Relaxed structures: La3Au on amorphous ZrO2

The learned potential PET-MAD made the oxide and the electrode by melting and quenching. DFT then relaxed the atoms toward forces of 0.1 eV/Å.

A periodic stack of oxide and electrode (Au10La28O84Zr42), relaxed in r2SCAN:
164
Lattice="10.5 0 0 0 10.5 0 0 0 25.7882" pbc="T T T"
Zr 3.611 9.6 0.026
Zr 3.301 2.729 0.131
Zr 1.085 6.081 0.269
Zr 10.085 9.481 0.252
O 8.208 8.33 0.355
Zr 6.638 1.163 0.837
Zr 10.035 2.498 0.902
O 5.063 8.159 0.989
O 5.128 2.975 1.09
O 0.411 4.407 1.135
O 0.306 7.836 1.241
O 3.477 0.732 1.29
O 7.928 2.853 1.318
O 0.349 0.595 1.39
Zr 6.623 4.439 1.635
O 4.84 5.724 1.639
O 2.536 2.949 2.06
Zr 7.137 8.155 2.088
O 2.723 8.939 2.099
O 2.109 6.157 2.191
O 7.145 10.09 2.166
O 7.694 6.014 2.4
Zr 1.988 0.363 2.624
O 5.842 1.438 2.728
Zr 3.945 7.282 2.675
O 10.36 2.756 2.966
Zr 4.319 2.735 3.204
Zr 1.31 4.278 3.15
Zr 0.923 7.671 3.291
O 8.76 8.183 3.483
O 5.938 4.052 3.595
O 10.491 5.836 3.642
O 5.714 7.599 3.645
O 0.765 9.678 3.77
O 8.826 0.752 3.883
O 2.96 1.286 4.117
O 3.172 4.274 4.148
Zr 8.597 6.196 4.211
Zr 6.798 0.607 4.259
O 2.677 7.466 4.381
O 5.124 9.91 4.709
Zr 9.568 2.473 4.845
O 8.396 4.248 4.9
O 5.191 2.095 5.119
Zr 9.62 9.654 5.072
O 0.86 3.567 5.158
O 0.111 7.752 5.425
O 7.603 1.952 5.738
Zr 6.457 3.677 5.654
Zr 5.901 8.244 5.711
O 7.607 9.584 5.665
O 7.457 6.781 5.826
Zr 3.913 0.565 5.941
O 10.184 0.953 6.09
Zr 2.719 3.912 6.101
O 4.727 4.471 6.432
Zr 2.111 7.618 6.439
O 2.578 9.677 6.623
O 4.306 7.522 6.739
O 2.82 2.081 7.01
O 2.077 5.601 6.976
La 7.558 0.499 7.748
La 8.84 7.469 7.762
La 0.962 0.442 7.924
La 4.978 5.76 8.359
Au 6.958 3.409 8.734
La 4.288 9.245 8.717
Au 1.139 8.033 9.132
La 4.139 2.221 9.202
La 1.354 5.125 9.237
La 8.51 5.057 10.779
Au 2.146 10.354 10.764
La 6.373 8.077 11.04
La 7.086 1.483 11.425
La 9.658 8.717 11.398
La 0.495 2.121 11.659
La 2.691 7.508 11.825
La 4.16 4.12 12.279
Au 0.978 4.943 12.414
La 4.036 0.409 13.026
La 6.498 5.381 13.731
La 9.089 2.535 14.144
La 7.603 9.511 14.216
Au 6.154 2.126 14.439
La 9.862 6.311 14.522
La 0.975 9.966 14.583
La 1.837 3.41 15.116
La 3.835 7.645 15.106
Au 4.524 4.188 15.679
Au 6.713 7.342 16.026
Au 7.992 0.727 16.588
Au 9.942 4.113 16.747
La 4.79 1.244 17.189
Au 2.54 9.634 17.225
La 2.494 5.871 17.483
La 7.003 4.697 17.6
La 8.968 8.256 17.908
La 10.47 1.177 18.488
O 0.429 6.999 18.645
La 5.365 8.11 18.869
O 4.883 5.457 19.055
O 5.189 0.082 19.24
O 8.14 6.447 19.216
Zr 10.211 5.181 19.327
O 6.739 2.547 19.393
O 3.669 2.271 19.599
O 1.879 4.843 19.647
Zr 1.541 8.479 19.566
O 10.121 9.46 19.575
O 10.448 3.135 20.041
O 7.471 9.191 20.054
Zr 5.098 3.645 20.171
O 1.481 1.013 20.251
Zr 3.465 0.248 20.395
O 8.769 1.086 20.388
Zr 3.43 6.244 20.512
O 3.472 8.586 20.533
Zr 6.749 0.486 20.565
Zr 8.37 3.166 20.566
Zr 1.91 2.971 20.739
O 5.67 7.111 21.098
O 6.689 4.585 21.236
Zr 7.663 6.449 21.17
O 9.473 5.215 21.332
O 3.57 4.229 21.483
Zr 9.427 9.714 21.494
O 0.865 8.801 21.778
O 5.805 2.281 21.885
O 5.184 10.162 21.899
O 3.03 1.35 22.196
O 8.514 7.961 22.272
O 7.703 0.126 22.518
O 3.028 6.938 22.5
O 8.368 3.189 22.648
Zr 4.85 8.176 22.619
O 1.254 3.388 22.75
O 10.245 0.638 22.959
Zr 2.905 4.862 23.348
O 7.801 5.632 23.264
Zr 4.946 1.143 23.438
Zr 6.288 4.066 23.41
Zr 9.777 4.664 23.462
O 4.853 5.618 23.498
Zr 1.604 8.163 23.562
Zr 1.539 1.295 23.676
O 3.462 9.237 23.681
Zr 8.495 1.48 23.784
O 1.103 5.934 23.822
O 4.299 3.188 23.981
O 6.077 7.762 24.189
Zr 8.236 7.372 24.328
O 10.064 8.419 24.284
O 6.635 2.177 24.468
O 3.335 1.027 24.694
O 9.526 3.118 24.756
O 1.404 9.881 24.964
O 9.524 5.928 25.085
O 5.507 0.043 25.309
O 1.321 2.334 25.378
O 2.8 7.451 25.405
O 2.948 4.844 25.461
O 6.422 5.045 25.453
Zr 4.801 6.391 25.485
O 8.687 0.657 25.694

A periodic stack of oxide and electrode (Au10La28O84Zr42), relaxed in r2SCAN:
164
Lattice="10.5 0 0 0 10.5 0 0 0 25.5992" pbc="T T T"
Zr 6.859 0.838 0.118
Zr 1.879 3.658 0.166
Zr 6.909 5.49 0.199
O 2.801 1.664 0.37
Zr 9.313 3.312 0.926
Zr 9.04 8.941 0.855
O 0.319 4.837 0.967
O 0.125 7.415 1.044
O 2.96 6.729 1.225
O 5.531 1.412 1.6
O 7.967 0.041 1.71
O 8.386 5.09 1.681
Zr 1.917 8.488 1.683
O 0.25 9.853 1.763
O 5.893 5.012 1.985
O 3.338 10.013 1.972
O 0.257 2.458 2.114
Zr 3.576 1.634 2.334
O 7.901 2.619 2.303
O 2.867 3.586 2.331
O 8.461 7.84 2.452
Zr 4.087 5.706 2.567
Zr 9.938 6.159 2.726
O 5.049 7.502 2.992
Zr 10.375 0.738 3.222
O 1.476 5.584 3.26
Zr 6.748 1.08 3.366
Zr 7.447 4.308 3.504
O 1.926 1.336 3.607
O 2.48 8.11 3.644
O 9.782 4.337 3.75
Zr 6.998 7.596 3.842
O 6.294 9.598 3.823
Zr 1.234 3.571 3.855
O 4.59 0.907 4.007
O 5.861 3.041 4.035
Zr 4.222 9.279 3.996
O 8.626 0.81 4.198
O 3.718 5.558 4.535
O 10.33 7.01 4.625
O 6.408 5.797 4.683
O 0.404 10.033 4.852
O 0.103 2.172 5.078
Zr 1.927 6.621 5.056
O 8.084 3.752 5.513
O 7.977 8.213 5.484
Zr 4.9 2.349 5.689
O 2.827 2.636 5.667
O 1.039 4.789 5.736
O 4.991 8.106 5.686
O 3.259 10.048 5.72
Zr 1.741 0.847 5.809
O 6.71 1.289 5.766
Zr 9.489 5.235 5.842
Zr 8.775 1.864 6.042
Zr 9.92 8.615 6.051
Zr 5.065 6.091 6.155
O 1.365 8.075 6.435
O 4.985 4.083 6.788
La 6.616 9.634 6.801
O 3.117 6.271 6.892
O 8.962 10.341 6.94
O 9.598 6.791 7.181
La 2.438 4.107 7.62
La 3.089 8.613 7.742
Au 9.551 3.294 8.408
Au 4.902 1.27 8.57
La 6.554 3.838 8.612
Au 6.466 6.923 8.604
Au 1.929 1.023 8.676
La 9.617 0.178 9.211
La 9.573 6.322 9.351
Au 6.48 9.518 9.935
Au 2.014 5.631 10.689
La 0.729 2.971 10.998
La 4.785 6.868 11.041
La 3.848 0.129 11.158
La 7.333 1.904 11.438
La 4.347 3.507 11.72
Au 0.108 0.318 12.202
La 1.531 8.185 12.403
La 8.148 8.91 12.405
La 7.978 5.16 12.93
La 4.901 9.029 13.864
La 2.4 1.432 14.325
La 1.611 5.048 14.325
Au 9.804 7.149 14.337
La 6.154 1.39 14.415
La 9.491 1.735 14.614
La 5.25 5.383 14.719
Au 7.56 3.839 15.884
La 0.617 9.253 16.171
La 7.477 8.616 16.349
La 3.642 8.338 16.901
La 4.241 1.807 17.096
Au 3.149 4.832 17.067
La 9.553 5.707 17.258
La 7.839 1.509 18.24
La 0.878 2.293 18.311
La 5.904 5.515 18.347
O 0.992 9.739 18.594
O 3.981 10.332 18.584
O 7.622 9.308 18.655
O 0.428 4.559 18.849
O 5.598 2.93 19.081
O 8.26 6.092 19.242
Zr 9.622 8.964 19.246
Zr 1.903 6.06 19.386
Zr 5.717 9.438 19.4
O 8.455 3.242 19.717
O 3.067 7.8 19.665
O 9.291 0.426 19.963
Zr 3.722 3.103 19.961
O 0.164 7.217 20.024
Zr 2.477 9.801 19.979
O 5.829 7.564 20.171
O 6.521 0.702 20.493
O 2.312 1.528 20.563
Zr 9.783 4.961 20.606
O 2.973 4.826 20.652
O 5.977 5.082 20.677
Zr 6.838 3.24 20.899
Zr 7.451 6.51 21.176
O 4.313 9.566 21.158
O 8.802 8.589 21.365
O 1.12 9.78 21.538
Zr 8.372 0.185 21.749
O 4.868 2.652 21.806
Zr 4.354 7.35 21.78
O 0.316 3.404 21.932
O 8.15 4.562 22.018
O 2.224 7.146 22.193
Zr 0.3 7.977 22.163
Zr 5.116 0.624 22.308
Zr 1.395 1.528 22.421
O 7.572 2.033 22.436
Zr 1.803 5.003 22.439
O 10.362 5.918 22.676
O 6.351 7.108 22.743
O 9.923 1.065 22.8
O 6.621 9.914 22.778
O 3.993 5.562 23.048
O 3.059 0.482 23.221
Zr 9.099 3.103 23.371
O 2.476 3.165 23.418
O 4.319 8.308 23.561
Zr 4.587 3.577 23.848
O 10.305 8.153 24.07
O 5.209 1.523 24.266
Zr 6.466 8.381 24.31
O 6.318 4.22 24.416
O 1.659 5.615 24.533
O 0.231 2.876 24.826
O 8.836 4.71 24.776
Zr 3.472 6.774 24.804
Zr 10.201 6.251 24.858
O 7.983 9.757 24.904
O 8.228 2.195 25.12
Zr 3.581 10.449 25.116
O 8.05 7.212 25.341
O 2.5 8.737 25.334
O 5.429 6.846 25.434
O 3.76 4.469 25.484
O 5.436 9.745 25.48

A periodic stack of oxide and electrode (Au10La28O84Zr42), relaxed in r2SCAN:
164
Lattice="10.5 0 0 0 10.5 0 0 0 25.934" pbc="T T T"
Zr 7.388 1.93 0.027
O 9.344 2.969 0.044
O 9.324 8.363 0.004
O 1.55 8.261 0.117
O 0.648 0.636 0.609
O 8.463 0.261 0.83
O 5.912 0.266 0.948
O 8.202 5.461 1.026
O 3.214 5.733 1.04
O 0.166 5.957 1.282
Zr 5.17 6.743 1.299
O 3.284 0.147 1.421
O 6.998 8.038 1.397
O 1.034 3.397 1.526
O 4.249 8.446 1.625
O 7.272 3.066 1.726
Zr 9.026 7.297 1.722
Zr 9.396 3.888 1.837
Zr 2.047 8.983 1.946
O 3.995 3.288 1.969
Zr 2.39 1.915 2.151
O 10.411 8.745 2.346
Zr 9.771 0.21 2.424
Zr 1.712 5.31 2.671
Zr 5.049 10.013 2.85
Zr 5.742 2.76 3.036
O 5.551 6.065 3.05
O 2.185 7.277 2.954
O 1.336 0.27 3.091
O 9.54 2.151 3.093
O 6.547 0.96 3.493
O 4.047 1.274 3.591
O 10.356 4.572 3.627
O 8.398 6.903 3.739
O 3.411 9.311 3.962
O 1.858 2.569 4.169
O 2.857 5.179 4.328
O 6.24 9.052 4.301
O 9.098 10.12 4.338
O 6.431 3.748 4.492
Zr 6.283 7.031 4.609
Zr 2.441 0.43 4.92
Zr 2.589 7.348 4.949
Zr 10.274 2.757 5.012
Zr 9.667 6.058 5.01
Zr 7.311 0.27 5.266
O 4.512 7.178 5.609
O 1.576 9.038 5.7
O 0.558 0.914 5.784
Zr 2.92 3.753 5.781
O 9.053 4.282 5.826
Zr 10.096 9.51 6.134
O 7.014 6.062 6.215
Zr 7.156 3.714 6.406
O 3.132 1.63 6.455
O 9.809 7.402 6.533
O 6.558 1.572 6.64
O 0.99 3.586 6.557
O 4.825 3.947 6.593
O 8.015 9.544 6.77
La 4.621 6.045 7.695
La 1.177 1.597 8.069
O 10.301 10.095 8.091
La 4.792 2.123 8.186
La 8.017 7.188 8.161
La 0.974 5.299 8.326
La 8.065 0.588 8.685
Au 7.157 4.131 9.271
La 0.686 8.89 9.983
Au 2.943 6.97 10.194
Au 7.238 8.871 10.73
La 4.313 9.802 10.681
La 2.797 2.992 10.861
La 9.48 3.138 11.243
La 5.542 5.984 11.245
Au 1.182 0.743 11.905
La 6.506 2.271 11.854
La 9.072 6.573 11.918
La 1.724 5.513 12.6
La 9.037 10.007 12.866
Au 4.467 4.306 13.527
La 1.946 8.734 13.706
La 5.718 8.466 13.924
La 3.553 1.417 14.171
La 7.572 4.988 14.306
La 0.07 2.853 14.951
Au 0.018 6.296 14.994
Au 0.319 0.013 15.582
La 7.193 1.071 15.568
Au 5.448 3.467 16.108
Au 4.653 9.857 16.414
La 2.764 5.022 16.469
La 8.95 8.422 16.662
La 1.947 8.376 17.333
La 8.078 4.375 17.706
La 2.72 1.632 17.909
Au 9.849 1.726 17.881
La 5.808 7.235 17.928
O 1.496 6.175 18.286
O 3.18 3.883 18.945
O 10.226 8.407 19.024
O 2.251 9.974 19.017
O 4.718 1.332 19.449
La 7.273 1.047 19.49
O 6.862 3.445 19.549
Zr 4.337 9.69 19.509
O 6.368 9.332 19.555
O 9.386 4.756 19.732
Zr 3.075 5.938 19.677
Zr 0.147 6.458 19.845
Zr 0.32 10.235 19.863
Zr 4.778 3.322 20.109
O 4.553 7.52 20.085
Zr 8.118 8.25 20.146
Zr 0.107 3.037 20.224
O 7.045 6.267 20.199
O 1.447 1.594 20.58
O 1.85 7.401 20.774
O 1.253 4.69 20.963
O 8.87 10.194 20.96
Zr 7.833 4.498 21.147
O 3.927 5.231 21.43
O 9.442 7.113 21.423
O 8.992 2.637 21.484
O 3.734 9.902 21.572
Zr 5.531 6.598 21.665
O 3.723 2.614 21.775
O 6.023 3.872 21.816
O 1.075 9.886 21.76
O 6.553 0.993 21.967
O 6.876 8.333 22.049
Zr 2.417 0.954 22.337
Zr 2.236 8.249 22.538
Zr 8.524 0.773 22.715
Zr 2.47 4.394 22.754
O 7.453 5.728 22.812
O 4.34 7.815 22.818
Zr 5.41 9.641 22.82
O 1.534 2.592 23.285
Zr 5.499 2.582 23.308
Zr 8.808 7.455 23.303
O 2.179 6.316 23.46
O 4.311 0.895 23.561
O 0.403 7.986 23.719
O 8.781 9.464 23.778
O 4.16 4.053 23.899
O 10.093 1.109 24.096
O 2.128 10.116 24.07
O 7.261 3.348 24.306
O 7.101 0.649 24.372
O 9.562 5.859 24.478
O 7.225 7.335 24.737
O 5.315 9.31 24.82
Zr 0.218 9.74 24.921
O 1.698 4.434 25.024
Zr 7.494 5.287 24.999
Zr 0.919 6.429 25.168
Zr 0.764 2.46 25.263
O 5.286 2.345 25.532
Zr 4.288 0.492 25.607
Zr 7.314 9.25 25.672
O 2.752 2.143 25.868
Zr 3.762 4.057 25.904
O 5.586 5.255 25.854

A periodic stack of oxide and electrode (Au10La28O84Zr42), relaxed in r2SCAN:
164
Lattice="10.5 0 0 0 10.5 0 0 0 26.1101" pbc="T T T"
O 5.976 4.13 0.071
Zr 3.534 9.791 0.109
O 8.035 0.305 0.226
O 8.527 3.352 0.238
Zr 7.629 5.471 0.161
Zr 7.188 8.949 0.213
Zr 6.719 2.069 0.346
Zr 4.183 6.033 0.418
O 2.192 6.333 0.635
O 10.372 1.674 1.097
O 4.004 8.102 1.088
O 0.42 4.16 1.265
O 8.297 7.568 1.28
O 2.616 0.199 1.607
O 10.302 9.559 1.606
O 3.43 4.449 1.709
O 5.245 1.821 1.799
O 0.27 6.904 1.991
O 6.156 9.402 2.007
O 7.93 4.889 2.111
O 5.455 6.327 2.094
O 7.674 1.945 2.268
Zr 9.259 3.242 2.332
Zr 1.562 5.346 2.397
Zr 0.916 0.574 2.633
Zr 3.947 2.865 2.977
Zr 4.777 8.054 3.029
Zr 9.448 8.154 2.967
Zr 6.453 0.581 3.236
O 2.086 2.194 3.444
Zr 6.603 5.455 3.567
O 2.872 7.744 3.66
O 10.069 1.882 3.76
O 10.364 4.534 3.76
O 8.252 9.651 3.923
O 7.973 6.996 4.011
O 5.102 4.116 4.081
O 4.756 1.306 4.245
O 2.477 4.713 4.278
O 0.598 9.838 4.277
O 5.582 9.399 4.464
O 7.766 4.297 4.748
O 5.371 6.751 4.75
O 10.475 7.252 4.763
O 7.396 1.389 4.933
Zr 1.006 3.228 5.004
Zr 1.713 8.235 5.188
Zr 9.268 0.665 5.355
Zr 9.244 5.58 5.466
Zr 7.236 8.436 5.499
Zr 3.99 5.275 5.598
Zr 4.674 0.238 5.974
Zr 7.056 2.988 6.215
O 2.932 9.625 6.221
O 0.443 1.678 6.293
O 2.762 6.793 6.394
O 0.382 4.695 6.47
O 8.46 9.654 6.534
O 7.883 6.791 6.555
O 5.537 4.434 6.803
O 5.808 9.217 7.011
O 5.703 1.545 7.112
La 1.672 0.465 7.831
La 9.686 3.098 8.069
La 4.008 8.141 8.161
La 1.366 5.818 8.251
La 7.348 0.052 8.438
La 6.859 5.816 8.358
La 4.388 2.961 8.511
Au 10.499 8.586 8.893
Au 7.279 3.08 9.725
Au 3.871 5.904 10.313
Au 2.89 0.889 10.598
La 10.212 0.88 11.097
La 1.7 8.534 11.247
Au 7.308 0.857 11.535
La 8.496 7.822 11.497
La 2.113 3.609 11.7
La 5.705 3.723 12.199
La 4.954 9.793 12.166
La 8.944 3.73 12.337
Au 0.432 6.11 12.494
La 3.981 6.548 13.516
La 1.504 0.87 14.344
La 8.147 0.48 14.5
La 7.769 6.408 14.783
La 0.381 8.112 14.848
La 4.308 2.217 15.025
La 0.797 4.508 15.013
Au 3.604 9.315 15.021
Au 7.095 3.397 15.379
Au 2.686 6.683 16.429
Au 8.846 9.75 17.156
La 5.223 5.191 17.264
La 5.862 8.726 17.328
La 9.197 2.683 17.648
La 2.122 9.745 17.816
La 2.339 3.878 18.031
La 9.071 6.564 18.22
La 5.355 1.577 18.265
O 5.247 7.195 19.073
O 0.493 2.791 19.446
O 7.529 2.116 19.466
O 2.889 1.305 19.639
O 5.102 3.889 19.601
O 0.457 9.857 19.615
O 2.816 8.428 19.731
Zr 8.08 0.062 19.836
O 6.12 9.873 19.778
O 7.517 6.06 19.951
O 0.171 6.591 19.998
Zr 7.169 4.057 20.2
Zr 3.681 6.598 20.223
O 2.495 4.752 20.434
Zr 0.235 4.567 20.518
Zr 0.972 1.122 20.651
Zr 6.658 7.757 20.705
Zr 4.153 10.184 20.704
Zr 0.881 8.305 20.839
Zr 3.85 2.843 20.938
O 8.458 8.876 20.975
O 9.482 1.141 21.201
O 8.851 4.088 21.512
O 5.176 6.451 21.719
O 2.117 9.983 21.773
O 1.81 2.393 21.975
O 2.477 7.212 22.009
O 6.46 3.245 22.081
O 4.314 1.23 22.22
O 7.222 0.336 22.316
O 5.181 9.039 22.254
O 0.422 5.319 22.485
Zr 8.306 2.095 22.708
O 7.794 7.15 22.741
O 0.12 8.63 22.699
O 3.755 3.854 22.774
Zr 8.63 9.247 23.07
Zr 8.964 5.432 23.216
Zr 2.308 5.421 23.252
Zr 5.591 7.337 23.638
Zr 2.191 8.79 23.552
Zr 5.543 0.258 23.67
O 9.277 0.522 23.902
Zr 2.658 2.082 23.855
O 9.425 3.384 23.87
Zr 5.521 3.801 23.94
O 7.184 5.042 24.14
O 6.809 9.083 24.221
O 3.221 0.058 24.252
O 6.816 1.986 24.323
O 4.33 5.621 24.448
O 1.49 6.9 24.391
O 3.953 8.201 24.532
O 1.765 3.946 24.589
O 4.381 2.357 24.838
O 0.984 1.502 24.943
O 9.263 8.679 25.175
O 9.524 5.82 25.273
Zr 0.064 3.241 25.547
O 1.367 9.199 25.511
O 6.257 7.004 25.704
O 5.427 0.006 25.782
Zr 10.078 0.065 25.771
Zr 0.363 7.354 26.041

A periodic stack of oxide and electrode (Au10La28O84Zr42), relaxed in r2SCAN:
164
Lattice="10.5 0 0 0 10.5 0 0 0 25.4212" pbc="T T T"
Zr 2.037 2.799 0.198
Zr 4.916 5.368 0.185
Zr 9.629 0.481 0.296
Zr 2.01 8.157 0.399
Zr 7.45 3.078 0.739
O 3.213 4.319 0.816
Zr 9.659 5.822 0.818
O 0.413 9.387 0.913
O 3.514 1.52 1.016
O 5.836 9.892 1.015
O 0.681 4.172 1.193
O 3.491 6.811 1.347
O 0.852 1.556 1.42
O 6.247 7.196 1.36
O 0.8 6.851 1.476
O 3.134 9.388 1.54
O 8.448 9.553 1.518
O 5.88 4.51 1.838
O 8.715 1.62 1.902
O 6.189 1.97 1.945
O 8.608 4.42 1.902
Zr 4.751 8.305 2.324
Zr 2.131 5.317 2.353
O 8.849 6.974 2.403
Zr 7.129 0.208 2.583
Zr 2.451 0.596 2.582
Zr 10.203 2.948 2.805
Zr 9.933 8.71 2.817
Zr 7.099 6.037 2.981
Zr 5.369 3.173 3.442
O 3.414 4.118 3.496
O 0.393 4.709 3.632
O 6.181 9.264 3.626
O 1.138 9.773 3.584
O 3.945 1.476 3.702
O 5.124 6.589 3.697
O 1.364 2.041 3.84
O 2.28 6.551 4.057
O 3.831 8.969 4.118
O 9.003 9.999 4.142
O 6.937 4.386 4.251
O 6.398 1.443 4.35
O 9.373 2.254 4.58
O 0.004 7.636 4.652
O 7.458 6.966 4.872
Zr 4.817 0.093 5.202
Zr 0.32 0.709 5.176
Zr 3.75 5.505 5.207
Zr 2.167 8.368 5.218
Zr 2.886 2.522 5.314
Zr 5.545 7.962 5.329
Zr 0.467 5.761 5.408
O 4.727 3.557 5.529
Zr 7.806 1.522 5.802
O 1.975 4.342 5.871
Zr 7.341 5.221 6.167
O 6.7 10.021 6.215
La 8.962 8.618 6.309
O 0.832 9.582 6.317
O 9.25 5.786 6.544
O 5.399 5.975 6.452
O 1.312 1.861 6.664
O 9.288 0.577 6.78
O 4.24 1.326 6.8
O 7.554 3.251 6.775
O 4.146 9.04 6.756
La 2.469 10.486 7.774
Au 1.478 6.889 7.949
La 5.299 3.16 7.96
La 1.501 3.693 8.213
La 4.384 6.944 8.437
La 6.008 10.081 8.491
La 8.934 1.651 8.964
La 9.314 6.248 9.255
Au 6.674 5.061 9.97
Au 8.614 9.243 10.244
La 1.075 8.783 10.593
Au 3.994 9.058 10.861
Au 0.721 1.93 11.039
Au 6.85 1.35 11.235
La 3.759 1.529 11.206
La 2.035 4.886 11.402
La 6.527 7.611 11.614
La 8.947 3.803 12.3
La 5.4 3.976 12.599
La 9.072 0.272 13.072
La 9.964 7.233 13.427
La 3.353 7.608 13.709
La 1.875 0.419 13.92
La 5.67 10.488 13.992
La 6.586 6.629 14.671
Au 10.29 2.511 14.905
La 2.267 4.255 14.983
Au 9.851 5.284 15.699
Au 9.02 9.217 15.74
Au 3.59 9.879 16.29
La 7.616 3.339 16.362
La 1.073 7.601 17.079
La 4.614 6.813 17.172
La 0.066 0.86 17.55
La 8.102 7.041 17.682
La 6.468 10.445 17.707
La 4.077 2.653 17.838
O 8.312 1.537 17.913
O 2.138 1.323 18.772
O 2.963 7.665 18.814
O 10.16 6.817 19.028
O 0.899 9.393 19.138
Zr 3.05 9.865 19.145
O 4.45 5.142 19.171
O 10.23 2.763 19.342
O 8.131 4.452 19.313
O 1.61 4.848 19.398
O 6.672 6.809 19.588
O 5.18 9.539 19.644
Zr 8.101 2.31 19.806
Zr 10.025 4.969 19.917
Zr 1.636 2.827 20.048
Zr 6.229 4.794 20.069
Zr 3.034 6.192 20.235
Zr 10.425 8.248 20.495
O 8.483 8.902 20.533
O 3.72 2.687 20.57
Zr 5.195 1.038 20.8
Zr 6.371 8.35 20.855
O 6.519 2.794 21.102
O 3.152 10.31 21.269
O 1.554 7.184 21.395
O 4.487 7.434 21.414
O 0.325 4.137 21.593
O 8.975 1.455 21.695
O 9.583 6.367 21.659
O 6.594 10.312 21.74
O 1.434 1.931 21.87
O 2.869 4.98 21.927
O 6.494 5.336 22.068
O 0.058 9.486 22.151
Zr 8.493 10.074 22.364
Zr 3.264 3.053 22.637
Zr 1.712 0.074 22.746
O 4.923 1.791 22.813
O 8.414 3.887 22.802
O 7.339 7.989 22.825
Zr 1.108 5.706 22.853
Zr 10.039 2.728 23.066
Zr 6.363 3.42 23.105
Zr 8.178 6.025 23.19
Zr 3.945 7.931 23.279
O 1.481 3.685 23.845
O 0.203 0.889 23.994
O 4.528 4.116 23.971
O 5.121 9.505 23.982
O 2.857 1.465 24.068
O 2.472 9.248 24.083
O 10.085 5.537 24.211
O 2.405 6.753 24.168
O 5.291 6.996 24.406
O 8.237 10.032 24.399
O 6.419 1.973 24.745
O 6.94 4.674 24.841
Zr 4.769 0.812 24.862
O 9.126 2.518 24.997
O 8.329 7.035 25.067
Zr 6.861 8.481 25.069
